Relaxed crystal structures

MnGaSbO6 (P42nm), relaxed in r2SCAN+U:
{"group": "P4_2nm", "cell": {"a": 4.531, "c": 8.989}, "sites": [["Mn", "2a", 0, 0, 0], ["Ga", "2a", 0, 0, 0.3326], ["Sb", "2a", 0, 0, 0.6653], ["O", "4c", 0.2988, 0.2988, 0.9988], ["O", "4c", 0.308, 0.308, 0.3379], ["O", "4c", 0.3099, 0.3099, 0.6624]]}

LiMnSb3O10 (P42nm), relaxed in r2SCAN+U:
{"group": "P4_2nm", "cell": {"a": 4.592, "c": 15.298}, "sites": [["Li", "2a", 0, 0, 0], ["Mn", "2a", 0, 0, 0.1891], ["Sb", "2a", 0, 0, 0.3961], ["Sb", "2a", 0, 0, 0.593], ["Sb", "2a", 0, 0, 0.7972], ["O", "4c", 0.3048, 0.3048, 0.9947], ["O", "4c", 0.3004, 0.3004, 0.1958], ["O", "4c", 0.3004, 0.3004, 0.39], ["O", "4c", 0.3045, 0.3045, 0.6043], ["O", "4c", 0.3082, 0.3082, 0.7908]]}

ZnMn3TeO10 (P42nm), relaxed in r2SCAN+U:
{"group": "P4_2nm", "cell": {"a": 4.487, "c": 14.816}, "sites": [["Zn", "2a", 0, 0, 0], ["Mn", "2a", 0, 0, 0.2075], ["Mn", "2a", 0, 0, 0.3984], ["Te", "2a", 0, 0, 0.6037], ["Mn", "2a", 0, 0, 0.8088], ["O", "4c", 0.3121, 0.3121, 1.0028], ["O", "4c", 0.3033, 0.3033, 0.2057], ["O", "4c", 0.2974, 0.2974, 0.3951], ["O", "4c", 0.3019, 0.3019, 0.6107], ["O", "4c", 0.3048, 0.3048, 0.8018]]}

CuMnTeO6 (P42nm), relaxed in r2SCAN+U:
{"group": "P4_2nm", "cell": {"a": 4.563, "c": 8.983}, "sites": [["Cu", "2a", 0, 0, 0], ["Mn", "2a", 0, 0, 0.3326], ["Te", "2a", 0, 0, 0.6677], ["O", "4c", 0.1889, 0.1889, 0.4995], ["O", "4c", 0.1979, 0.1979, 0.1709], ["O", "4c", 0.1977, 0.1977, 0.8291]]}

ZnMnTeO6 (P321), relaxed in r2SCAN+U:
{"group": "P321", "cell": {"a": 8.477, "c": 4.542}, "sites": [["Zn", "3e", 0.6346, 0, 0], ["Mn", "1a", 0, 0, 0], ["Mn", "2d", "1/3", "2/3", 0.51], ["Te", "3f", 0.3077, 0, 0.5], ["O", "6g", 0.1032, 0.8909, 0.7648], ["O", "6g", 0.467, 0.5862, 0.7313], ["O", "6g", 0.2245, 0.7774, 0.2829]]}
